Relaxed structures from a DFT study of Mo on Se's site in free-standing monolayer 2H-WSe2

They can include metastable forms and reference structures, such as a clean host or a free molecule. Learned potentials proposed many of the starting structures, and made any amorphous part.

A slab (MoSe71W36, charge -2), relaxed in r2SCAN+rVV10:
108
Lattice="19.7951 0 0 -9.8975 17.143 0 0 0 19" pbc="T T F"
Se 1.673 4.951 7.681
Se 8.098 16.077 7.683
Se 3.315 7.686 7.844
Se 6.548 13.286 7.844
Se 0.088 1.854 7.864
Se 3.335 1.881 7.89
Se 6.595 1.914 7.938
Se 9.909 1.905 7.932
Se 13.224 1.904 7.918
Se 16.56 1.89 7.892
Se -1.604 4.714 7.892
Se 11.586 4.747 7.93
Se 14.896 4.733 7.936
Se 4.981 4.77 7.868
Se 8.279 4.752 7.911
Se -3.285 7.596 7.918
Se 6.62 7.622 7.874
Se 9.931 7.6 7.906
Se 13.229 7.593 7.93
Se -0.016 7.669 7.87
Se -4.943 10.466 7.932
Se -1.673 10.5 7.913
Se 1.622 10.513 7.874
Se 4.932 10.486 7.859
Se 8.256 10.456 7.874
Se 11.571 10.454 7.911
Se -6.608 13.331 7.938
Se 3.254 13.339 7.874
Se 9.907 13.301 7.868
Se -3.33 13.354 7.946
Se -0.039 13.356 7.914
Se -8.208 16.17 7.889
Se -1.683 16.207 7.946
Se 1.617 16.2 7.913
Se 4.899 16.18 7.87
Se -4.979 16.208 7.964
W 1.754 3.129 9.409
W 9.718 16.917 9.41
W 0.063 5.743 9.498
W 6.615 5.728 9.546
W 3.318 5.783 9.49
W 1.654 8.608 9.525
W 4.959 8.596 9.527
W 8.263 8.563 9.548
W 3.284 11.438 9.537
W 6.582 11.408 9.526
W 9.894 11.407 9.546
W 8.198 14.236 9.49
W 4.92 14.264 9.525
W 6.605 17.075 9.498
W 6.571 0.016 9.618
W 9.886 0.004 9.597
W -1.517 2.78 9.555
W 11.574 2.845 9.593
W 14.904 2.813 9.576
W 4.926 2.893 9.56
W 8.259 2.863 9.591
W -3.232 5.687 9.576
W 9.923 5.706 9.58
W 13.237 5.691 9.595
W -4.925 8.554 9.593
W -1.649 8.588 9.566
W 11.567 8.553 9.58
W -3.309 11.437 9.597
W -0.014 11.446 9.568
W 13.197 11.416 9.591
W -4.976 14.301 9.618
W -1.669 14.297 9.603
W 1.628 14.289 9.568
W 11.505 14.286 9.56
W 3.286 17.135 9.566
W 3.281 0.009 9.655
Mo 0.685 1.512 10.797
Se 16.633 1.83 11.202
Se 13.244 1.884 11.245
Se -1.516 4.681 11.201
Se 14.917 4.721 11.24
Se 4.939 4.817 11.196
Se 8.251 4.778 11.235
Se 1.686 4.856 11.194
Se -3.257 7.589 11.245
Se 0.023 7.626 11.19
Se 6.599 7.632 11.204
Se 9.904 7.615 11.234
Se 3.309 7.654 11.183
Se -1.646 10.48 11.243
Se 1.65 10.486 11.213
Se 4.94 10.482 11.199
Se 8.237 10.469 11.204
Se 11.534 10.465 11.235
Se -0.006 13.337 11.247
Se 3.291 13.329 11.213
Se 6.573 13.307 11.183
Se 9.845 13.314 11.196
Se 8.186 16.112 11.193
Se 1.648 16.185 11.243
Se 4.954 16.168 11.19
Se 6.57 1.948 11.251
Se 9.908 1.91 11.258
Se 3.252 1.953 11.319
Se 11.575 4.752 11.253
Se 13.219 7.599 11.253
Se -4.948 10.464 11.258
Se -6.65 13.335 11.251
Se -3.318 13.338 11.27
Se -8.314 16.205 11.318
Se -4.96 16.197 11.298
Se -1.663 16.205 11.27

A slab (MoSe71W36, charge -2, net moment 4 μB), relaxed in r2SCAN+rVV10:
108
Lattice="19.7951 0 0 -9.8975 17.143 0 0 0 19" pbc="T T F"
Se -0.001 1.904 7.692
Se 3.326 1.894 7.76
Se 6.605 1.907 7.843
Se 13.189 1.905 7.843
Se 16.469 1.893 7.765
Se -1.649 4.793 7.769
Se 1.653 4.79 7.761
Se 4.953 4.764 7.84
Se 14.843 4.762 7.834
Se -3.304 7.624 7.843
Se -0.001 7.645 7.82
Se 3.305 7.624 7.842
Se -6.597 13.327 7.843
Se 6.595 13.328 7.843
Se 9.896 13.332 7.834
Se -8.221 16.177 7.77
Se -4.926 16.177 7.82
Se 4.927 16.179 7.821
Se 8.224 16.173 7.763
Se 9.896 1.907 7.859
Se 8.252 4.762 7.861
Se 11.547 4.763 7.865
Se 6.6 7.623 7.861
Se 9.898 7.62 7.87
Se 13.196 7.62 7.862
Se -4.95 10.476 7.863
Se -1.651 10.481 7.851
Se 1.653 10.484 7.854
Se 4.951 10.475 7.858
Se 8.249 10.476 7.864
Se 11.548 10.475 7.862
Se -3.296 13.329 7.851
Se -0.001 13.333 7.857
Se 3.294 13.33 7.85
Se -1.641 16.19 7.855
Se 1.644 16.188 7.85
W -0.004 0.033 9.38
W 3.307 0.009 9.447
W 16.5 0.002 9.447
W -1.621 2.839 9.382
W 1.623 2.842 9.377
W 0.01 5.716 9.447
W 6.592 0 9.502
W 9.904 0.003 9.519
W 13.198 -0.001 9.502
W 4.926 2.844 9.481
W 14.864 2.849 9.48
W 8.243 2.856 9.52
W 11.55 2.852 9.52
W -3.288 5.701 9.482
W 3.276 5.702 9.48
W 6.599 5.715 9.515
W 9.896 5.712 9.528
W 13.21 5.711 9.516
W -4.944 8.565 9.52
W -1.648 8.569 9.502
W 1.647 8.566 9.501
W 4.945 8.569 9.52
W 8.246 8.572 9.528
W 11.55 8.573 9.529
W -6.601 11.436 9.52
W -3.294 11.431 9.519
W -0.003 11.426 9.517
W 3.305 11.433 9.518
W 6.595 11.434 9.52
W 9.902 11.442 9.516
W -8.254 14.304 9.482
W -4.95 14.288 9.503
W -1.653 14.284 9.517
W 1.651 14.287 9.516
W 4.948 14.288 9.501
W 8.25 14.306 9.48
Se 3.199 1.9 11.109
Se 16.596 1.897 11.108
Se -1.59 4.683 11.104
Se 1.594 4.678 11.108
Se 4.92 4.746 11.149
Se 0 7.592 11.147
Se -4.972 16.204 11.147
Se 4.973 16.205 11.145
Se -8.287 16.283 11.104
Se 8.291 16.281 11.108
Se 6.567 1.905 11.164
Se 9.896 1.905 11.183
Se 13.228 1.903 11.164
Se 14.876 4.742 11.156
Se 8.24 4.758 11.184
Se 11.559 4.759 11.181
Se -3.282 7.591 11.164
Se 3.283 7.592 11.164
Se 6.59 7.615 11.184
Se 9.898 7.62 11.189
Se 13.206 7.613 11.184
Se -4.948 10.477 11.18
Se -1.648 10.466 11.177
Se 1.651 10.468 11.172
Se 4.948 10.476 11.183
Se 8.251 10.489 11.181
Se 11.546 10.488 11.184
Se -3.307 13.339 11.177
Se -0.001 13.333 11.178
Se 3.307 13.34 11.176
Se -6.615 13.362 11.164
Se 6.613 13.362 11.163
Se 9.895 13.37 11.156
Se -1.656 16.196 11.173
Se 1.659 16.194 11.177
Mo 0.003 1.904 11.308

A slab (MoSe71W36, charge -2, net moment 2 μB), relaxed in HSE06:
108
Lattice="19.7233 0 0 -9.8616 17.0809 0 0 0 19" pbc="T T F"
Se 0 1.898 7.674
Se 3.312 1.888 7.736
Se 16.412 1.888 7.744
Se -1.646 4.771 7.745
Se 1.646 4.772 7.739
Se -8.195 16.116 7.743
Se 8.196 16.115 7.742
Se 6.58 1.9 7.815
Se 9.861 1.9 7.833
Se 13.144 1.899 7.818
Se 4.933 4.746 7.811
Se 8.221 4.745 7.834
Se 11.504 4.745 7.836
Se 14.789 4.745 7.811
Se -3.292 7.594 7.816
Se 0 7.613 7.797
Se 3.292 7.595 7.815
Se 6.576 7.593 7.833
Se 9.862 7.591 7.841
Se 13.149 7.591 7.835
Se -4.932 10.436 7.834
Se -1.644 10.442 7.825
Se 1.646 10.445 7.825
Se 4.932 10.436 7.833
Se 8.219 10.436 7.835
Se 11.506 10.437 7.836
Se -6.573 13.278 7.814
Se -3.283 13.281 7.824
Se 0 13.284 7.83
Se 3.284 13.281 7.824
Se 6.573 13.28 7.817
Se 9.862 13.28 7.807
Se -4.912 16.12 7.796
Se -1.636 16.13 7.825
Se 1.638 16.131 7.826
Se 4.913 16.121 7.798
W -0.001 0.033 9.352
W 3.287 0.008 9.415
W 16.441 0.004 9.419
W -1.614 2.828 9.357
W 1.619 2.831 9.351
W 4.91 2.836 9.45
W 0.003 5.69 9.418
W 6.571 0.001 9.47
W 9.862 0.002 9.487
W 13.153 -0.001 9.473
W 8.212 2.845 9.488
W 11.51 2.843 9.489
W 14.811 2.84 9.454
W -3.274 5.681 9.453
W 3.268 5.681 9.451
W 6.571 5.693 9.484
W 9.861 5.692 9.496
W 13.156 5.69 9.486
W -4.925 8.534 9.489
W -1.645 8.536 9.472
W 1.644 8.537 9.471
W 4.927 8.535 9.488
W 8.216 8.539 9.496
W 11.507 8.539 9.496
W -6.574 11.394 9.488
W -3.285 11.389 9.487
W 0 11.385 9.485
W 3.289 11.389 9.487
W 6.575 11.393 9.488
W 9.862 11.398 9.484
W -8.223 14.249 9.451
W -4.933 14.234 9.47
W -1.646 14.233 9.485
W 1.645 14.234 9.486
W 4.932 14.236 9.472
W 8.225 14.25 9.451
Se 3.193 1.892 11.075
Se 6.543 1.898 11.128
Se 9.86 1.897 11.146
Se 13.18 1.897 11.13
Se 16.53 1.891 11.077
Se -1.59 4.667 11.074
Se 1.591 4.666 11.074
Se 4.903 4.728 11.116
Se 8.209 4.74 11.147
Se 11.514 4.741 11.148
Se 14.819 4.728 11.123
Se -3.272 7.564 11.131
Se 0 7.562 11.111
Se 3.273 7.564 11.129
Se 6.567 7.586 11.148
Se 13.158 7.585 11.148
Se -4.93 10.438 11.144
Se -1.642 10.428 11.14
Se 1.644 10.43 11.139
Se 4.93 10.437 11.145
Se 8.22 10.448 11.146
Se 11.504 10.449 11.146
Se -6.59 13.311 11.129
Se -3.295 13.291 11.14
Se -0.001 13.284 11.143
Se 3.296 13.29 11.141
Se 6.591 13.312 11.128
Se 9.862 13.316 11.122
Se -4.956 16.146 11.108
Se -1.652 16.136 11.139
Se 1.652 16.136 11.14
Se 4.957 16.145 11.112
Se -8.256 16.217 11.07
Se 8.261 16.215 11.073
Se 9.861 7.591 11.153
Mo 0.009 1.894 11.326

A slab (MoSe71W36, charge +2), relaxed in HSE06:
108
Lattice="19.7233 0 0 -9.8616 17.0809 0 0 0 19" pbc="T T F"
Se 0 1.911 7.699
Se 3.366 1.841 7.807
Se 16.358 1.841 7.808
Se -1.641 4.807 7.85
Se 1.642 4.807 7.85
Se 6.594 1.894 7.927
Se 9.862 1.894 7.941
Se 13.13 1.894 7.927
Se 4.942 4.755 7.917
Se 8.225 4.751 7.947
Se 11.499 4.751 7.947
Se 14.781 4.755 7.917
Se 0 7.621 7.945
Se -4.908 16.098 7.919
Se -1.635 16.116 7.942
Se 1.636 16.116 7.942
Se 4.909 16.098 7.919
Se -8.256 16.153 7.933
Se 8.256 16.153 7.933
Se -3.3 7.591 7.96
Se 3.3 7.591 7.96
Se 6.581 7.603 7.962
Se 9.862 7.603 7.965
Se 13.143 7.603 7.962
Se -4.942 10.44 7.972
Se -1.649 10.432 7.969
Se 1.649 10.432 7.969
Se 4.942 10.44 7.972
Se 8.223 10.447 7.975
Se 11.5 10.447 7.975
Se -6.592 13.29 7.964
Se -3.288 13.268 7.96
Se 0 13.269 7.959
Se 3.288 13.268 7.96
Se 6.593 13.29 7.964
Se 9.862 13.291 7.964
W 1.66 2.821 9.383
W 18.064 2.821 9.383
W -6.575 17.075 9.543
W 6.575 17.075 9.544
W 0 0.196 9.57
W 4.913 2.848 9.557
W 8.219 2.846 9.603
W 11.505 2.846 9.603
W 14.811 2.848 9.557
W 0 5.693 9.571
W 3.282 5.653 9.582
W 6.572 5.689 9.608
W 9.862 5.698 9.618
W 13.152 5.689 9.608
W 16.441 5.653 9.582
W -1.642 8.523 9.624
W 1.643 8.523 9.624
W 4.935 8.536 9.63
W 8.22 8.544 9.633
W 11.503 8.544 9.634
W 14.788 8.536 9.631
W -6.582 11.398 9.636
W -3.293 11.378 9.632
W 0 11.375 9.63
W 3.293 11.378 9.632
W 6.582 11.398 9.636
W 9.862 11.402 9.639
W -4.935 14.233 9.612
W -1.644 14.226 9.617
W 1.645 14.226 9.617
W 4.936 14.233 9.612
W -8.237 14.268 9.617
W 8.238 14.268 9.617
W -3.289 17.075 9.59
W 0 17.078 9.606
W 3.289 17.075 9.59
Se 3.21 1.882 11.174
Se 6.548 1.898 11.242
Se 13.176 1.898 11.242
Se 16.513 1.882 11.174
Mo 0 2.543 11.201
Se -4.945 16.146 11.245
Se 4.945 16.146 11.245
Se -8.249 16.242 11.235
Se 8.249 16.242 11.235
Se 9.862 1.896 11.268
Se -1.592 4.669 11.253
Se 1.593 4.669 11.253
Se 4.925 4.715 11.25
Se 8.215 4.737 11.273
Se 11.508 4.737 11.273
Se 14.799 4.715 11.251
Se -3.286 7.548 11.271
Se 3.286 7.548 11.271
Se 0 7.57 11.277
Se 6.575 7.579 11.288
Se 9.862 7.587 11.294
Se 13.148 7.579 11.288
Se -4.937 10.437 11.297
Se -1.646 10.424 11.291
Se 1.647 10.424 11.291
Se 4.937 10.437 11.297
Se 8.22 10.445 11.301
Se 11.503 10.445 11.301
Se -6.589 13.317 11.284
Se -3.292 13.288 11.284
Se 0 13.283 11.285
Se 3.293 13.288 11.284
Se 6.589 13.317 11.284
Se 9.862 13.32 11.294
Se -1.649 16.136 11.267
Se 1.65 16.136 11.267

A slab (MoSe71W36, charge +1, net moment 1 μB), relaxed in HSE06:
108
Lattice="19.7233 0 0 -9.8616 17.0809 0 0 0 19" pbc="T T F"
Se -0.001 1.9 7.685
Se 3.339 1.853 7.831
Se 16.385 1.853 7.832
Se -1.653 4.796 7.825
Se 1.65 4.797 7.824
Se 6.585 1.893 7.933
Se 13.138 1.893 7.933
Se 4.938 4.746 7.922
Se 14.784 4.745 7.922
Se -3.303 7.585 7.943
Se -0.001 7.63 7.906
Se 3.302 7.584 7.943
Se -1.651 10.439 7.948
Se 1.651 10.439 7.948
Se -8.245 16.137 7.908
Se -4.913 16.103 7.917
Se -1.638 16.121 7.944
Se 1.638 16.121 7.944
Se 4.913 16.103 7.918
Se 8.244 16.138 7.909
Se 9.861 1.894 7.951
Se 8.221 4.743 7.956
Se 11.501 4.743 7.956
Se 6.58 7.591 7.961
Se 9.861 7.591 7.968
Se 13.142 7.591 7.961
Se -4.942 10.434 7.962
Se 4.941 10.434 7.963
Se 8.221 10.435 7.969
Se 11.501 10.435 7.969
Se -6.589 13.283 7.953
Se -3.289 13.271 7.95
Se 0 13.276 7.951
Se 3.288 13.272 7.951
Se 6.589 13.283 7.954
Se 9.861 13.279 7.951
W -1.591 2.83 9.387
W 1.591 2.83 9.385
W 0 0.161 9.534
W -0.001 5.692 9.516
W -6.585 17.067 9.539
W 6.584 17.067 9.54
W 4.906 2.842 9.563
W 8.213 2.84 9.611
W 11.51 2.84 9.611
W 14.816 2.842 9.564
W 3.268 5.652 9.571
W 6.566 5.684 9.612
W 9.861 5.689 9.624
W 13.156 5.684 9.612
W 16.453 5.653 9.57
W -1.645 8.527 9.595
W 1.643 8.527 9.595
W 4.93 8.53 9.621
W 8.218 8.536 9.631
W 11.504 8.536 9.631
W 14.791 8.53 9.62
W -3.292 11.379 9.618
W 0 11.377 9.611
W 3.291 11.379 9.618
W 6.58 11.391 9.626
W 9.861 11.392 9.629
W 13.142 11.391 9.626
W -4.936 14.231 9.604
W -1.646 14.226 9.611
W 1.646 14.226 9.611
W 4.936 14.231 9.605
W 8.239 14.258 9.603
W 11.484 14.257 9.602
W -3.294 17.074 9.592
W 0 17.076 9.61
W 3.294 17.074 9.593
Se 3.176 1.882 11.162
Se 6.537 1.893 11.248
Se 13.185 1.893 11.249
Se 16.546 1.882 11.163
Se 1.552 4.65 11.216
Se -1.555 4.652 11.214
Se 4.904 4.716 11.247
Se 14.818 4.716 11.248
Se -0.001 7.56 11.233
Se -4.955 16.142 11.24
Se 4.955 16.142 11.242
Se -8.262 16.228 11.219
Se 8.263 16.23 11.221
Se 9.861 1.891 11.273
Mo 0.002 2.382 11.315
Se 8.209 4.733 11.277
Se 11.513 4.733 11.278
Se -3.273 7.547 11.254
Se 3.271 7.546 11.254
Se 6.567 7.576 11.284
Se 9.861 7.584 11.292
Se 13.155 7.577 11.284
Se -4.933 10.432 11.283
Se -1.644 10.419 11.27
Se 1.643 10.419 11.27
Se 4.931 10.432 11.283
Se 8.218 10.441 11.292
Se 11.504 10.441 11.292
Se -6.592 13.311 11.271
Se -3.294 13.284 11.273
Se 0 13.277 11.273
Se 3.293 13.284 11.274
Se 6.591 13.312 11.272
Se 9.861 13.31 11.279
Se -1.653 16.131 11.266
Se 1.652 16.131 11.266

A slab (MoSe71W36, charge +1, net moment 1 μB), relaxed in HSE06:
108
Lattice="19.7233 0 0 -9.8616 17.0809 0 0 0 19" pbc="T T F"
Se 0.001 1.908 7.685
Se 3.337 1.861 7.833
Se 16.387 1.861 7.831
Se -1.651 4.806 7.824
Se 1.652 4.805 7.826
Se 6.583 1.901 7.935
Se 13.14 1.901 7.933
Se 4.939 4.753 7.925
Se 14.785 4.753 7.923
Se -3.302 7.593 7.944
Se 0.001 7.638 7.908
Se 3.303 7.592 7.945
Se -1.651 10.447 7.949
Se 1.651 10.447 7.95
Se 9.862 13.285 7.95
Se -8.244 16.144 7.908
Se -4.913 16.111 7.918
Se -1.638 16.129 7.944
Se 1.638 16.129 7.944
Se 4.914 16.111 7.917
Se 8.245 16.144 7.907
Se 9.862 1.902 7.951
Se 8.221 4.75 7.957
Se 11.502 4.75 7.956
Se 6.58 7.598 7.963
Se 9.862 7.598 7.969
Se 13.143 7.598 7.962
Se -4.941 10.442 7.963
Se 4.941 10.441 7.963
Se 8.222 10.442 7.97
Se 11.502 10.442 7.969
Se -6.589 13.29 7.954
Se -3.289 13.279 7.951
Se 0 13.284 7.951
Se 3.289 13.279 7.951
Se 6.589 13.289 7.953
W -1.59 2.839 9.385
W 1.59 2.838 9.388
W 0 0.169 9.534
W 0 5.7 9.516
W -6.585 17.074 9.54
W 6.586 17.074 9.539
W 6.567 0.001 9.593
W 9.862 0.002 9.609
W 13.156 0.001 9.592
W 4.904 2.849 9.566
W 8.213 2.847 9.612
W 11.511 2.847 9.611
W 14.82 2.849 9.564
W -3.269 5.661 9.571
W 3.269 5.66 9.573
W 6.567 5.691 9.614
W 9.862 5.696 9.625
W 13.157 5.691 9.612
W -1.644 8.535 9.596
W 1.644 8.535 9.597
W 4.932 8.537 9.622
W 8.218 8.543 9.632
W 11.505 8.543 9.632
W 14.792 8.537 9.621
W -6.58 11.398 9.626
W -3.291 11.387 9.618
W 0 11.385 9.612
W 3.292 11.387 9.619
W 6.581 11.398 9.627
W 9.862 11.399 9.629
W -4.936 14.239 9.604
W -1.646 14.234 9.611
W 1.646 14.234 9.611
W 4.937 14.239 9.604
W 8.239 14.264 9.601
W 11.485 14.264 9.602
Se 3.173 1.889 11.165
Se 6.537 1.9 11.25
Se 13.187 1.901 11.248
Se 16.551 1.889 11.164
Se -1.554 4.66 11.214
Se 1.553 4.66 11.216
Se 14.819 4.723 11.248
Se 0 7.568 11.234
Se -4.956 16.149 11.242
Se 4.956 16.15 11.24
Se -8.263 16.235 11.219
Se 8.262 16.235 11.219
Se 9.862 1.898 11.273
Mo -0.003 2.389 11.315
Se 4.905 4.723 11.25
Se 8.21 4.74 11.279
Se 11.514 4.74 11.278
Se -3.272 7.554 11.255
Se 3.272 7.555 11.256
Se 6.568 7.584 11.286
Se 9.862 7.591 11.293
Se 13.156 7.583 11.285
Se -4.932 10.44 11.284
Se -1.643 10.428 11.271
Se 1.644 10.428 11.271
Se 4.932 10.44 11.284
Se 8.219 10.448 11.292
Se 11.505 10.448 11.292
Se -6.591 13.319 11.271
Se -3.294 13.292 11.274
Se 0 13.286 11.273
Se 3.295 13.292 11.273
Se 6.592 13.319 11.271
Se 9.862 13.317 11.278
Se -1.652 16.138 11.266
Se 1.653 16.139 11.266

A slab (MoSe71W36, net moment 2 μB), relaxed in HSE06:
108
Lattice="19.7233 0 0 -9.8616 17.0809 0 0 0 19" pbc="T T F"
Se 0 1.901 7.663
Se 3.308 1.891 7.806
Se 16.416 1.892 7.807
Se -1.648 4.779 7.801
Se 1.648 4.78 7.801
Se 0 7.63 7.847
Se -8.203 16.123 7.81
Se 8.204 16.123 7.81
Se 6.575 1.91 7.884
Se 9.862 1.909 7.899
Se 13.149 1.91 7.885
Se 4.935 4.751 7.874
Se 8.219 4.751 7.902
Se 11.504 4.751 7.902
Se 14.788 4.751 7.874
Se -3.295 7.599 7.878
Se 3.296 7.599 7.878
Se 6.577 7.596 7.9
Se 9.862 7.595 7.906
Se 13.146 7.596 7.899
Se -4.935 10.442 7.893
Se 4.936 10.442 7.894
Se 8.219 10.439 7.899
Se 11.504 10.439 7.899
Se -1.648 10.453 7.881
Se 1.648 10.453 7.881
Se -6.578 13.284 7.88
Se -3.285 13.287 7.883
Se 0 13.294 7.886
Se 3.285 13.287 7.884
Se 6.579 13.285 7.88
Se 9.862 13.283 7.872
Se -4.909 16.124 7.854
Se -1.638 16.14 7.886
Se 1.638 16.14 7.886
Se 4.91 16.125 7.855
W 0.001 0.088 9.409
W -1.569 2.818 9.396
W 1.57 2.818 9.395
W 3.284 0.001 9.478
W 6.568 0.006 9.537
W 13.155 0.006 9.537
W 16.44 0.002 9.479
W 4.901 2.85 9.522
W 14.822 2.851 9.522
W -3.274 5.681 9.517
W 0 5.706 9.47
W 3.274 5.681 9.517
W -1.642 8.545 9.53
W 1.642 8.545 9.531
W -3.289 11.393 9.549
W 0 11.393 9.544
W 3.289 11.393 9.549
W -4.934 14.243 9.534
W -1.645 14.241 9.547
W 1.645 14.241 9.547
W 4.934 14.243 9.535
W -8.23 14.258 9.519
W 8.231 14.258 9.52
W 9.862 0.007 9.553
W 8.211 2.851 9.559
W 11.512 2.851 9.559
W 6.566 5.694 9.556
W 9.862 5.697 9.567
W 13.157 5.694 9.555
W -4.927 8.542 9.554
W 4.927 8.542 9.554
W 8.217 8.545 9.565
W 11.506 8.545 9.565
W -6.577 11.398 9.554
W 6.577 11.398 9.555
W 9.862 11.399 9.554
Se 3.173 1.885 11.136
Se 16.55 1.886 11.137
Se -1.575 4.673 11.131
Se 1.575 4.673 11.13
Se -8.259 16.228 11.138
Se 8.26 16.229 11.138
Se 6.538 1.902 11.199
Se 9.862 1.902 11.218
Se 13.186 1.903 11.199
Se 4.9 4.735 11.195
Se 8.208 4.746 11.222
Se 11.515 4.746 11.222
Se 14.823 4.735 11.196
Se -3.269 7.571 11.194
Se 0 7.575 11.172
Se 3.269 7.571 11.194
Se 6.565 7.592 11.22
Se 9.862 7.597 11.228
Se 13.158 7.592 11.22
Se -4.929 10.445 11.214
Se -1.642 10.436 11.203
Se 1.642 10.436 11.203
Se 4.93 10.445 11.214
Se 8.218 10.452 11.219
Se 11.505 10.453 11.219
Se -6.59 13.318 11.196
Se -3.294 13.296 11.205
Se 0 13.291 11.207
Se 3.295 13.296 11.205
Se 6.591 13.318 11.197
Se 9.862 13.319 11.195
Se -4.955 16.149 11.179
Se -1.653 16.141 11.207
Se 1.653 16.141 11.207
Se 4.956 16.149 11.179
Mo 0.004 1.945 11.337

A slab (MoSe71W36, charge +2), relaxed in rev-vdW-DF2:
108
Lattice="19.8263 0 0 -9.9132 17.1701 0 0 0 19" pbc="T T F"
Se 0 1.908 7.68
Se 3.342 1.881 7.875
Se 6.622 1.911 7.936
Se 9.913 1.912 7.948
Se 13.205 1.911 7.936
Se 16.485 1.881 7.875
Se -1.648 4.815 7.875
Se 1.648 4.815 7.875
Se 4.963 4.773 7.927
Se 8.265 4.772 7.948
Se 11.562 4.772 7.948
Se 14.864 4.773 7.927
Se -3.313 7.641 7.936
Se 3.314 7.641 7.936
Se 6.613 7.633 7.948
Se 13.213 7.633 7.948
Se 0 7.682 7.912
Se -4.96 10.491 7.948
Se -1.656 10.503 7.944
Se 1.656 10.503 7.944
Se 4.961 10.491 7.948
Se 8.262 10.488 7.948
Se 11.565 10.488 7.948
Se -6.604 13.342 7.936
Se -3.298 13.346 7.944
Se 3.298 13.346 7.944
Se 6.605 13.342 7.936
Se 9.913 13.347 7.927
Se 0 13.355 7.947
Se -8.219 16.197 7.875
Se -4.913 16.191 7.912
Se -1.642 16.215 7.944
Se 1.642 16.215 7.944
Se 4.913 16.191 7.912
Se 8.219 16.197 7.875
Se 9.913 7.631 7.95
W 0 0.086 9.494
W -1.577 2.819 9.494
W 1.578 2.819 9.494
W 6.61 0.001 9.617
W 9.913 0.005 9.631
W 13.217 0.001 9.617
W 4.942 2.861 9.597
W 8.26 2.864 9.63
W 11.567 2.864 9.63
W 14.884 2.86 9.597
W -3.296 5.711 9.597
W 3.296 5.712 9.597
W 6.604 5.721 9.625
W 9.913 5.726 9.634
W 13.222 5.721 9.625
W 0 5.751 9.558
W -1.653 8.586 9.617
W 1.654 8.586 9.617
W 4.958 8.582 9.63
W 8.263 8.584 9.634
W 11.564 8.584 9.634
W 14.868 8.582 9.63
W -3.309 11.444 9.631
W 0 11.447 9.63
W 3.309 11.444 9.631
W 6.612 11.447 9.63
W 13.215 11.447 9.63
W 9.913 11.452 9.625
W -8.267 14.322 9.597
W -4.956 14.307 9.617
W -1.652 14.308 9.63
W 1.652 14.308 9.63
W 4.957 14.307 9.617
W 8.267 14.322 9.597
W -6.584 17.156 9.558
W 6.585 17.156 9.558
Mo 0.001 1.908 11.2
Se 3.238 1.888 11.241
Se 16.589 1.888 11.241
Se -1.602 4.722 11.241
Se 1.602 4.722 11.241
Se -8.277 16.284 11.241
Se 8.277 16.284 11.241
Se 6.587 1.911 11.297
Se 9.913 1.912 11.315
Se 13.24 1.911 11.297
Se 4.939 4.759 11.292
Se 8.256 4.77 11.314
Se 11.571 4.77 11.314
Se 14.888 4.759 11.292
Se -3.295 7.611 11.297
Se 0 7.625 11.287
Se 3.296 7.611 11.297
Se 6.607 7.626 11.314
Se 9.913 7.631 11.32
Se 13.22 7.626 11.314
Se -4.96 10.491 11.315
Se -1.654 10.488 11.31
Se 1.654 10.488 11.31
Se 4.961 10.491 11.315
Se 8.265 10.497 11.314
Se 11.562 10.497 11.314
Se -6.622 13.372 11.297
Se -3.309 13.356 11.31
Se 0 13.355 11.313
Se 3.31 13.356 11.31
Se 6.622 13.372 11.297
Se 9.913 13.375 11.292
Se -4.962 16.219 11.287
Se -1.655 16.22 11.31
Se 1.656 16.22 11.31
Se 4.962 16.219 11.287
